Relaxed structures from a DFT study of HNMe2 adsorbed on fluorinated bixbyite Y2O3(111), with 3.1 bridging F per nm²

They can include metastable forms and reference structures, such as a clean host or a free molecule. Learned potentials proposed many of the starting structures, and made any amorphous part.

A slab (C2F12H7NO66Y48), relaxed in r2SCAN+rVV10 with the first 43 atoms held:
136
Lattice="14.9658 0 0 -7.4829 12.9608 0 0 0 30" pbc="T T F"
F 4.047 0.017 5.001
F 12.923 3.493 5
F 5.474 9.456 5.006
F 0.049 6.609 5.212
F -1.782 9.61 5.212
F 1.732 9.696 5.212
O 3.622 6.319 5.573
O -3.82 6.661 5.574
O 0.197 12.935 5.573
O 10.936 0.109 5.799
O 9.258 3.16 5.781
O 2.113 3.43 5.799
O 5.593 3.358 5.781
O 7.597 6.435 5.781
O 9.4 9.412 5.8
Y -1.974 5.538 6.064
Y 3.67 8.479 6.064
Y -1.698 11.896 6.064
Y 3.773 2.04 6.223
Y 7.346 2.067 6.154
Y 11.31 2.242 6.223
Y 9.499 5.325 6.154
Y 5.602 5.561 6.154
Y 7.366 8.671 6.223
Y 0 8.637 6.348
Y 1.764 5.469 6.401
Y -3.626 8.694 6.401
Y 1.86 11.75 6.401
Y 0.272 2.369 6.498
Y -5.563 11.536 6.499
Y 5.291 12.004 6.497
O 1.866 0.789 6.745
O 13.347 1.215 6.743
O 7.237 10.947 6.746
O 5.519 0.789 7.097
O 11.52 4.381 7.097
O -0.263 4.499 7.071
O 5.409 7.783 7.095
O 3.713 10.479 7.072
O -3.451 10.934 7.072
O -1.658 7.551 7.281
O 1.77 7.746 7.28
O -0.112 10.617 7.281
O 7.579 2.318 8.297
O 5.694 5.233 8.299
O 9.158 5.4 8.295
O 11.043 1.947 8.459
O 3.65 2.419 8.461
O 7.749 8.585 8.458
O 2.033 5.148 8.617
O -4.048 8.621 8.616
O 2.007 12.149 8.614
O 0.25 2.144 8.721
O -5.745 11.663 8.724
O 5.501 12.103 8.72
Y 2.117 0.927 9.098
Y 13.098 1.365 9.099
Y 7.235 10.657 9.099
Y 5.634 1.331 9.188
Y 10.988 4.21 9.185
Y 5.814 7.411 9.187
Y 0.001 4.322 9.302
Y 7.478 4.317 9.346
Y -3.729 10.784 9.316
Y 3.737 10.805 9.298
Y 9.149 1.229 9.447
Y 9.319 7.304 9.445
Y 3.97 4.419 9.453
Y 1.868 7.271 9.505
Y -2.129 7.705 9.508
Y 0.245 10.945 9.503
O -0.252 6.493 9.876
O 1.988 9.496 9.874
O -1.72 9.92 9.863
O 4.028 0.003 9.999
O 12.939 3.484 9.999
O 5.475 9.464 9.997
O 7.217 0.065 10.163
O 11.289 6.207 10.162
O 3.922 6.681 10.172
O 5.788 3.219 10.374
O 9.274 3.402 10.369
O 7.37 6.33 10.371
O 13.193 0.884 11.333
O 1.647 1.093 11.33
O 7.604 10.982 11.334
O 9.57 0.864 11.535
O 0.269 4.16 11.535
O 3.441 4.245 11.539
O 9.431 7.855 11.529
O 3.75 11.127 11.53
O -4.008 10.627 11.565
O 1.615 7.428 11.845
O -1.909 7.83 11.816
O 0.266 10.677 11.837
Y -0.282 6.283 12.097
Y 2.189 9.598 12.092
Y -1.872 10.054 12.149
Y -1.758 3.171 12.206
Y 5.616 9.857 12.203
Y -3.863 12.892 12.202
Y 0 -0.001 12.259
Y 3.644 6.387 12.405
Y -3.798 6.593 12.389
Y 0.13 12.941 12.392
Y 9.365 3.071 12.519
Y 5.454 3.309 12.523
Y 7.61 6.573 12.52
Y 11.308 0.162 12.554
Y 1.963 3.091 12.553
Y 9.168 9.704 12.556
O -2.11 5.214 12.828
O 4.018 8.534 12.811
O -1.912 12.208 12.803
O 7.368 2.203 12.889
O 9.363 5.276 12.879
O 5.692 5.479 12.888
O 3.801 1.961 13.066
O 11.361 2.32 13.063
O 7.268 8.676 13.059
F -0.055 2.035 13.403
F 5.746 11.899 13.404
F -5.699 11.986 13.409
F 2.027 5.153 13.627
F 2.009 12.153 13.636
F -4.15 8.536 13.722
H 0.21 8.115 14.41
H -1.388 7.305 14.46
N -1.448 9.401 14.606
C -0.787 8.121 14.87
H -2.426 9.297 14.872
H 0.19 10.647 15.031
H -1.391 11.409 15.206
C -0.834 10.489 15.379
H -0.648 7.932 15.941
H -0.802 10.268 16.452

A slab (C2F12H7NO66Y48), relaxed in r2SCAN+rVV10 with the first 43 atoms held:
136
Lattice="14.9658 0 0 -7.4829 12.9608 0 0 0 30" pbc="T T F"
F 4.047 0.017 5.001
F 12.923 3.493 5
F 5.474 9.456 5.006
F 0.049 6.609 5.212
F -1.782 9.61 5.212
F 1.732 9.696 5.212
O 3.622 6.319 5.573
O -3.82 6.661 5.574
O 0.197 12.935 5.573
O 10.936 0.109 5.799
O 9.258 3.16 5.781
O 2.113 3.43 5.799
O 5.593 3.358 5.781
O 7.597 6.435 5.781
O 9.4 9.412 5.8
Y -1.974 5.538 6.064
Y 3.67 8.479 6.064
Y -1.698 11.896 6.064
Y 3.773 2.04 6.223
Y 7.346 2.067 6.154
Y 11.31 2.242 6.223
Y 9.499 5.325 6.154
Y 5.602 5.561 6.154
Y 7.366 8.671 6.223
Y 0 8.637 6.348
Y 1.764 5.469 6.401
Y -3.626 8.694 6.401
Y 1.86 11.75 6.401
Y 0.272 2.369 6.498
Y -5.563 11.536 6.499
Y 5.291 12.004 6.497
O 1.866 0.789 6.745
O 13.347 1.215 6.743
O 7.237 10.947 6.746
O 5.519 0.789 7.097
O 11.52 4.381 7.097
O -0.263 4.499 7.071
O 5.409 7.783 7.095
O 3.713 10.479 7.072
O -3.451 10.934 7.072
O -1.658 7.551 7.281
O 1.77 7.746 7.28
O -0.112 10.617 7.281
O 7.579 2.322 8.296
O 5.694 5.233 8.299
O 9.161 5.402 8.295
O 11.044 1.949 8.457
O 3.648 2.42 8.461
O 7.75 8.584 8.458
O 2.032 5.149 8.617
O -4.045 8.621 8.617
O 2.009 12.15 8.613
O 0.249 2.142 8.72
O -5.746 11.664 8.724
O 5.5 12.102 8.72
Y 2.117 0.927 9.098
Y 13.098 1.363 9.098
Y 7.234 10.657 9.099
Y 5.634 1.333 9.187
Y 10.99 4.212 9.185
Y 5.815 7.411 9.187
Y 0.001 4.32 9.299
Y 7.479 4.318 9.346
Y -3.73 10.785 9.315
Y 3.735 10.803 9.3
Y 9.15 1.232 9.444
Y 9.322 7.305 9.444
Y 3.969 4.42 9.454
Y 1.867 7.273 9.505
Y -2.124 7.71 9.512
Y 0.244 10.948 9.502
O -0.253 6.49 9.878
O 1.985 9.497 9.877
O -1.722 9.92 9.862
O 4.028 0.005 9.998
O 12.938 3.481 9.998
O 5.475 9.464 9.998
O 7.219 0.071 10.157
O 11.298 6.212 10.164
O 3.921 6.683 10.173
O 5.787 3.222 10.374
O 9.276 3.404 10.368
O 7.371 6.331 10.371
O 13.193 0.879 11.333
O 1.648 1.092 11.331
O 7.605 10.98 11.334
O 9.573 0.866 11.532
O 0.269 4.149 11.529
O 3.44 4.247 11.542
O 9.431 7.854 11.526
O 3.748 11.124 11.532
O -4.009 10.632 11.566
O 1.612 7.429 11.846
O -1.889 7.834 11.844
O 0.263 10.69 11.824
Y -0.276 6.268 12.094
Y 2.18 9.602 12.099
Y -1.877 10.071 12.149
Y -1.758 3.164 12.205
Y 5.613 9.855 12.204
Y -3.864 12.897 12.201
Y 7.483 12.956 12.261
Y 3.642 6.391 12.404
Y -3.791 6.591 12.393
Y 0.132 12.948 12.384
Y 9.369 3.074 12.518
Y 5.454 3.312 12.524
Y 7.613 6.572 12.52
Y 11.308 0.159 12.553
Y 1.961 3.089 12.553
Y 9.169 9.699 12.556
O -2.107 5.207 12.821
O 4.013 8.536 12.814
O -1.907 12.225 12.793
O 7.371 2.21 12.886
O 9.368 5.277 12.88
O 5.691 5.482 12.888
O 3.8 1.965 13.068
O 11.362 2.316 13.066
O 7.267 8.674 13.059
F -0.054 2.031 13.404
F 5.746 11.896 13.405
F -5.697 11.984 13.413
F 2.003 5.161 13.615
F 2.003 12.142 13.631
F -4.152 8.521 13.713
H 0.371 8.462 14.254
H -1.977 8.591 14.642
N -1.454 9.462 14.59
H 0.514 10.149 14.804
C -0.05 9.22 14.926
H -3.142 10.472 15.304
H -1.639 11.398 15.374
C -2.076 10.411 15.523
H 0.088 8.87 15.956
H -1.947 10.104 16.567

A slab (C2F12H7NO66Y48), relaxed in r2SCAN+rVV10 with the first 43 atoms held:
136
Lattice="14.9658 0 0 -7.4829 12.9608 0 0 0 30" pbc="T T F"
F 4.047 0.017 5.001
F 12.923 3.493 5
F 5.474 9.456 5.006
F 0.049 6.609 5.212
F -1.782 9.61 5.212
F 1.732 9.696 5.212
O 3.622 6.319 5.573
O -3.82 6.661 5.574
O 0.197 12.935 5.573
O 10.936 0.109 5.799
O 9.258 3.16 5.781
O 2.113 3.43 5.799
O 5.593 3.358 5.781
O 7.597 6.435 5.781
O 9.4 9.412 5.8
Y -1.974 5.538 6.064
Y 3.67 8.479 6.064
Y -1.698 11.896 6.064
Y 3.773 2.04 6.223
Y 7.346 2.067 6.154
Y 11.31 2.242 6.223
Y 9.499 5.325 6.154
Y 5.602 5.561 6.154
Y 7.366 8.671 6.223
Y 0 8.637 6.348
Y 1.764 5.469 6.401
Y -3.626 8.694 6.401
Y 1.86 11.75 6.401
Y 0.272 2.369 6.498
Y -5.563 11.536 6.499
Y 5.291 12.004 6.497
O 1.866 0.789 6.745
O 13.347 1.215 6.743
O 7.237 10.947 6.746
O 5.519 0.789 7.097
O 11.52 4.381 7.097
O -0.263 4.499 7.071
O 5.409 7.783 7.095
O 3.713 10.479 7.072
O -3.451 10.934 7.072
O -1.658 7.551 7.281
O 1.77 7.746 7.28
O -0.112 10.617 7.281
O 7.582 2.319 8.298
O 5.702 5.233 8.298
O 9.166 5.406 8.299
O 11.041 1.947 8.459
O 3.651 2.421 8.459
O 7.756 8.585 8.46
O 2.037 5.145 8.614
O -4.04 8.62 8.618
O 2.003 12.146 8.618
O 0.249 2.141 8.719
O -5.748 11.668 8.72
O 5.497 12.101 8.72
Y 2.117 0.93 9.098
Y 13.097 1.363 9.097
Y 7.233 10.658 9.098
Y 5.634 1.336 9.185
Y 10.991 4.211 9.188
Y 5.822 7.411 9.187
Y 0.003 4.32 9.299
Y 7.483 4.319 9.347
Y -3.736 10.792 9.304
Y 3.732 10.8 9.304
Y 9.149 1.228 9.45
Y 3.974 4.42 9.452
Y 1.874 7.27 9.504
Y 9.328 7.307 9.456
Y -2.117 7.699 9.509
Y 0.243 10.939 9.511
O -0.245 6.486 9.877
O 1.979 9.498 9.879
O -1.736 9.924 9.884
O 4.03 0.012 9.997
O 12.939 3.479 9.995
O 5.476 9.464 9.996
O 7.21 0.061 10.164
O 11.305 6.213 10.17
O 3.932 6.678 10.165
O 5.791 3.223 10.372
O 9.278 3.402 10.373
O 7.38 6.332 10.374
O 13.187 0.876 11.331
O 1.647 1.093 11.33
O 7.606 10.983 11.33
O 9.562 0.855 11.539
O 0.273 4.143 11.525
O 3.444 4.246 11.541
O 9.443 7.851 11.545
O -4.026 10.65 11.53
O 3.741 11.119 11.539
O 1.634 7.416 11.82
O -1.862 7.827 11.825
O 0.238 10.659 11.847
Y -0.252 6.263 12.106
Y 2.177 9.584 12.112
Y -1.927 10.041 12.127
Y -1.758 3.164 12.203
Y 5.618 9.854 12.202
Y -3.865 12.898 12.203
Y 7.48 12.958 12.259
Y 3.652 6.388 12.396
Y -3.765 6.603 12.401
Y 0.111 12.938 12.385
Y 9.366 3.073 12.523
Y 5.456 3.314 12.522
Y 7.624 6.575 12.524
Y 11.304 0.157 12.553
Y 1.962 3.088 12.551
Y 9.178 9.714 12.551
O -2.096 5.207 12.811
O 4.027 8.528 12.805
O -1.923 12.178 12.817
O 7.365 2.2 12.879
O 9.383 5.282 12.886
O 5.702 5.481 12.885
O 3.805 1.963 13.06
O 11.358 2.315 13.058
O 7.281 8.681 13.061
F -0.056 2.031 13.4
F 5.744 11.895 13.402
F -5.697 11.989 13.402
F 1.981 5.174 13.595
F -3.986 8.661 13.597
F 1.981 12.138 13.637
H -0.994 8.931 14.238
H 1.301 8.45 14.315
H 0.629 10.895 14.745
H -1.631 10.44 15.008
C -0.928 9.611 15.123
C 1.415 9.088 15.226
H 2.412 9.531 15.226
N 0.405 10.11 15.345
H -1.264 9 15.964
H 1.362 8.387 16.063
